Relaxed surfaces of Ba2Zr2O5 (P4/mmm)

Miller indices refer to the conventional cell with roughly a = 4.3 Å, c = 8.4 Å. A slab's termination, or an adsorbate's site, needn't be the most stable one. Unless it was free, the lattice is the bulk crystal's, which may come from another functional.

A (312) slab (18 Ba, 45 O and 18 Zr atoms), relaxed in r2SCAN:
81
Lattice="10.2209 0 0 3.3065 11.3521 0 0 0 28.4855" pbc="T T F"
O 9.621 9.581 7.531
Zr 8.179 9.835 8.67
O 6.864 8.267 8.865
Ba 11.644 9.012 8.929
O 4.347 0.387 9.149
Ba 10.057 3.191 9.285
O 9.039 0.28 9.351
O 10.668 5.741 9.367
Zr 5.163 8.025 9.911
Zr 3.342 1.976 9.965
O 9.218 9.507 10.344
O 1.615 1.146 10.398
Ba 6.826 1.116 10.435
O 2.52 3.827 10.429
O 3.972 9.493 10.378
O 7.838 3.88 10.493
Ba 8.512 6.621 10.515
Zr 10.125 0.038 10.941
Zr 11.85 5.658 10.919
O 5.864 7.451 11.637
O 11.089 7.547 11.606
O 4.327 1.892 11.663
Ba 5.106 4.652 11.656
O 9.379 1.81 11.796
O 10.319 4.648 11.935
Ba 6.803 10.376 11.984
Zr 10.196 9.286 12.319
Zr 8.484 3.625 12.361
O 2.678 5.497 12.917
Ba 3.324 8.282 12.939
O 8.433 8.296 12.929
O 9.318 11.148 12.896
Ba 1.655 2.648 12.999
O 7.619 5.429 13.007
O 4.174 11.068 12.978
Zr 5.246 1.608 13.663
Zr 6.754 7.194 13.721
O 11.089 9.099 14.125
O 3.457 0.549 14.243
Ba 8.568 0.549 14.243
O 4.349 3.421 14.231
Ba 10.221 6.225 14.243
O 5.871 9.03 14.255
O 9.353 3.351 14.361
Zr 3.466 5.257 14.764
Zr 4.975 10.843 14.822
O 6.047 1.383 15.508
Ba 6.897 4.169 15.546
O 2.601 7.022 15.478
Ba 8.566 9.803 15.486
O 0.903 1.303 15.59
O 1.788 4.155 15.556
O 7.543 6.954 15.568
Zr 11.957 8.826 16.124
Zr 10.246 3.165 16.166
Ba 3.417 2.075 16.502
O 10.123 7.803 16.551
O 11.063 10.641 16.689
O 4.357 5 16.848
Ba 5.115 7.799 16.829
O 5.894 10.559 16.822
O 9.353 4.904 16.88
Zr 7.011 1.061 17.545
Zr 8.592 6.793 17.566
Ba 1.709 5.829 17.971
O 12.604 8.571 17.993
O 1.003 2.943 18.141
O 6.249 2.958 18.108
O 7.701 8.624 18.057
Ba 3.394 11.335 18.051
O 8.606 11.305 18.088
Zr 6.878 10.475 18.521
Zr 5.058 4.425 18.575
O 8.097 0.819 19.135
O 9.774 6.709 19.118
Ba 10.385 9.26 19.201
O 2.567 0.712 19.336
Ba 8.798 3.439 19.556
O 3.357 4.184 19.621
Zr 2.042 2.616 19.816
O 10.821 2.869 20.955

A (112) slab (10 Ba, 25 O and 10 Zr atoms), relaxed in r2SCAN:
45
Lattice="5.9444 0 0 0 10.2209 0 0 0 27.9148" pbc="T T F"
Ba 2.972 6.032 8.343
Zr 0 3.114 8.4
O 1.535 1.971 8.83
O 4.41 1.971 8.83
O 0 4.944 9.139
Ba 0 9.86 9.065
O 1.445 7.674 9.331
O 4.499 7.674 9.331
Zr 2.972 1.706 10.313
Zr 0 6.692 10.294
O 1.505 0.613 11.348
O 4.439 0.613 11.348
Ba 2.972 8.37 11.518
O 2.972 3.204 11.587
O 1.458 5.853 11.678
O 4.486 5.853 11.678
Ba 0 3.432 11.816
Zr 0 10.086 12.653
Zr 2.972 5.061 12.764
O 1.492 9.259 13.87
O 4.452 9.259 13.87
O 0 1.578 13.957
Ba 2.972 1.578 13.957
O 1.492 4.118 14.045
O 4.452 4.118 14.045
Ba 0 6.688 13.957
Zr 2.972 8.315 15.151
Zr 0 3.29 15.262
Ba 0 9.944 16.099
O 1.458 7.523 16.236
O 4.486 7.523 16.236
O 2.972 10.172 16.328
Ba 2.972 5.006 16.397
O 1.505 2.542 16.567
O 4.439 2.542 16.567
Zr 2.972 1.45 17.602
Zr 0 6.685 17.621
O 1.445 5.703 18.584
O 4.499 5.703 18.584
Ba 0 3.517 18.85
O 0 8.433 18.776
O 1.535 1.185 19.085
O 4.41 1.185 19.085
Zr 0 0.042 19.514
Ba 2.972 7.345 19.572

A (112) slab (16 Ba, 40 O and 16 Zr atoms), relaxed in r2SCAN:
72
Lattice="5.9444 0 0 0 10.2209 0 0 0 35.1683" pbc="T T F"
Ba 2.972 6.091 8.29
Zr 0 3.131 8.393
O 1.529 1.997 8.866
O 4.416 1.997 8.866
O 0 4.981 9.087
Ba 0 9.891 9.102
O 1.446 7.702 9.326
O 4.498 7.702 9.326
Zr 2.972 1.705 10.345
Zr 0 6.697 10.272
O 1.506 0.602 11.362
O 4.438 0.602 11.362
Ba 2.972 8.383 11.507
O 2.972 3.216 11.591
O 1.452 5.878 11.66
O 4.492 5.878 11.66
Ba 0 3.448 11.8
Zr 2.972 5.085 12.745
Zr 0 10.122 12.71
O 0 1.62 13.877
Ba 0 6.729 13.945
O 1.479 9.249 13.91
O 4.466 9.249 13.91
Ba 2.972 1.614 14.025
O 1.501 4.156 14.02
O 4.444 4.156 14.02
Zr 2.972 8.383 15.134
Zr 0 3.324 15.232
O 1.487 7.508 16.337
O 4.458 7.508 16.337
O 1.481 2.419 16.41
O 4.464 2.419 16.41
Ba 2.972 4.975 16.35
Ba 0 10.076 16.383
O 2.972 10.087 16.366
Zr 0 6.638 17.544
Zr 2.972 1.553 17.625
O 1.486 0.682 18.831
O 4.459 0.682 18.831
Ba 0 3.216 18.818
O 1.492 5.772 18.758
O 4.453 5.772 18.758
O 0 8.325 18.802
Ba 2.972 8.336 18.785
Zr 2.972 4.867 19.936
Zr 0 10.029 20.034
O 1.472 4.035 21.148
O 4.473 4.035 21.148
Ba 0 6.577 21.143
Ba 2.972 1.462 21.224
O 2.972 6.571 21.292
O 1.494 9.163 21.259
O 4.451 9.163 21.259
Zr 0 3.106 22.423
Zr 2.972 8.29 22.459
Ba 2.972 4.743 23.369
O 1.52 2.313 23.508
O 4.424 2.313 23.508
O 0 4.974 23.578
Ba 0 10.029 23.661
O 1.466 7.588 23.806
O 4.478 7.588 23.806
Zr 0 6.486 24.824
Zr 2.972 1.494 24.896
O 1.526 0.489 25.842
O 4.418 0.489 25.842
O 2.972 3.21 26.081
Ba 2.972 8.521 26.066
O 1.443 6.193 26.302
O 4.501 6.193 26.302
Zr 2.972 5.06 26.775
Ba 0 2.099 26.878

A (203) slab (14 Ba, 35 O and 14 Zr atoms), relaxed in r2SCAN with the first 22 atoms held:
63
Lattice="4.2033 0 0 0 20.8695 0 0 0 27.1284" pbc="T T F"
O 2.102 4.936 11.643
O 0 15.371 11.643
Zr 2.102 15.386 11.655
Ba 0 12.477 12.087
O 0 9.584 12.53
Zr 2.102 9.569 12.519
O 2.102 20.019 12.53
Ba 0 6.625 12.924
O 2.102 17.06 12.924
O 0 3.666 13.318
Zr 2.102 3.681 13.329
O 2.102 14.101 13.318
Ba 0 0.773 13.761
O 2.102 8.314 14.205
O 0 18.749 14.205
Zr 2.102 18.734 14.193
O 2.102 5.355 14.598
Ba 0 15.79 14.598
O 2.102 2.397 14.992
O 0 12.831 14.992
Zr 2.102 12.846 15.004
Ba 0 9.938 15.436
Ba 0 8.884 7.913
O 2.102 10.48 7.919
Ba 0 0.232 8.166
O 2.102 7.408 8.329
O 0 18.013 8.478
Zr 2.102 17.999 8.485
Ba 0 14.947 8.714
O 2.102 1.677 9.222
Zr 2.102 11.854 9.236
O 0 12.308 9.197
O 2.102 19.73 9.41
O 2.102 16.614 9.922
O 0 6.055 10.005
Zr 2.102 6.465 10.011
Ba 0 3.43 10.479
O 0 0.424 10.877
Zr 2.102 0.564 10.905
O 2.102 11.061 11.053
O 2.102 7.827 11.418
Ba 0 18.41 11.367
Zr 2.102 7.025 15.848
O 2.102 17.577 15.923
O 0 7.093 16.001
O 2.102 14.661 16.067
Ba 0 3.863 16.172
O 0 1.051 16.517
O 2.102 11.496 16.664
Zr 2.102 1.03 16.806
Ba 0 19.121 17.178
Zr 2.102 16.006 17.496
O 2.102 5.724 17.607
O 0 16.294 17.566
O 2.102 2.868 17.86
O 2.102 20.344 17.928
Zr 2.102 10.216 18.177
O 0 10.074 18.375
Ba 0 13.309 18.433
Ba 0 7.302 18.887
O 2.102 14.629 18.885
Zr 2.102 4.395 19.033
O 0 4.559 19.329

A (215) slab (18 Ba, 45 O and 18 Zr atoms), relaxed in r2SCAN with the first 31 atoms held:
81
Lattice="9.3989 0 0 0 12.5487 0 0 0 26.7287" pbc="T T F"
Ba 1.88 9.856 11.356
O 5.639 0.823 11.637
Zr 0.94 0.811 11.651
O 0.94 7.043 11.698
Ba 0 4.285 11.978
O 4.699 10.56 11.978
O 8.459 1.527 12.259
O 3.76 7.747 12.32
Zr 8.459 7.76 12.306
Ba 7.519 11.264 12.601
O 1.88 2.231 12.882
Zr 6.579 2.219 12.896
O 6.579 8.451 12.943
Ba 5.639 5.693 13.224
O 0.94 11.967 13.224
O 4.699 2.935 13.505
O 0 9.155 13.566
Zr 4.699 9.168 13.552
Ba 3.76 0.123 13.847
Zr 2.82 3.627 14.142
O 7.519 3.639 14.128
O 2.82 9.859 14.189
O 6.579 0.827 14.469
Ba 1.88 7.101 14.469
O 0.94 4.343 14.75
Zr 0.94 10.576 14.797
O 5.639 10.563 14.811
Ba 0 1.531 15.092
O 3.76 5.047 15.373
Zr 8.459 5.034 15.387
O 8.459 11.267 15.434
Ba 6.274 7.861 6.407
O 7.267 9.33 8.046
Zr 2.668 9.264 8.175
O 0.895 10.171 8.195
Ba 1.855 0.148 8.309
O 6.226 6.487 8.323
Zr 0.795 3.783 8.798
O 3.7 10.701 9.025
O 5.682 3.354 9.095
O 8.373 4.186 9.214
Zr 8.393 10.419 9.157
Ba 7.398 1.602 9.448
Zr 6.462 5.059 9.635
O 2.946 7.936 9.553
O 2.032 4.888 9.807
O 6.654 11.468 9.822
O 1 2.17 9.89
Ba 5.762 8.322 10.123
O 0.092 12.025 10.29
Zr 4.762 11.871 10.455
Ba 3.808 2.954 10.716
O 4.698 5.621 10.684
O 8.46 9.331 10.818
O 2.856 0.121 10.987
Zr 2.826 6.401 10.966
O 7.455 6.342 11.202
O 2.745 1.974 15.547
Ba 7.463 8.525 15.694
O 6.578 5.743 15.903
Zr 6.525 12.073 16.028
O 1.807 11.769 16.238
Ba 5.549 3.085 16.451
O 9.253 6.56 16.593
O 4.631 12.515 16.614
Zr 4.684 6.416 16.757
Ba 3.983 9.829 17.013
O 8.238 3.749 17.135
Zr 2.851 0.909 17.224
O 2.93 7.415 17.196
O 7.502 0.868 17.374
O 5.769 7.863 17.601
Zr 1.011 7.568 17.798
O 0.964 1.329 18.07
O 4.981 5.097 18.243
Ba 9.264 11.098 18.211
O 3.824 2.213 18.285
Zr 8.638 2.222 18.267
Ba 7.34 6.236 18.781
O 9.169 8.624 18.81
Ba 3.193 4.068 19.574

A (101) slab (6 Ba, 15 O and 6 Zr atoms), relaxed in r2SCAN with the first 9 atoms held:
27
Lattice="4.2033 0 0 0 9.3166 0 0 0 26.1343" pbc="T T F"
O 0 2.684 11.651
Zr 2.102 2.701 11.66
O 2.102 7.415 11.688
O 2.102 4.576 12.607
Ba 0 9.234 12.607
O 2.102 1.736 13.527
O 0 6.467 13.564
Zr 2.102 6.45 13.555
Ba 0 3.627 14.483
O 0 4.415 7.732
Zr 2.102 4.685 8.077
O 2.102 0.381 8.234
Ba 0 1.698 8.762
O 2.102 6.346 8.998
O 2.102 3.548 9.664
Zr 2.102 8.404 9.654
O 0 8.405 9.914
Ba 0 5.722 10.827
Zr 2.102 0.662 15.387
O 0 0.765 15.404
O 2.102 5.596 15.536
Ba 0 7.318 16.392
O 2.102 2.598 16.525
O 0 4.456 17.145
Zr 2.102 4.43 17.198
O 2.102 9.192 17.249
Ba 0 1.454 18.056
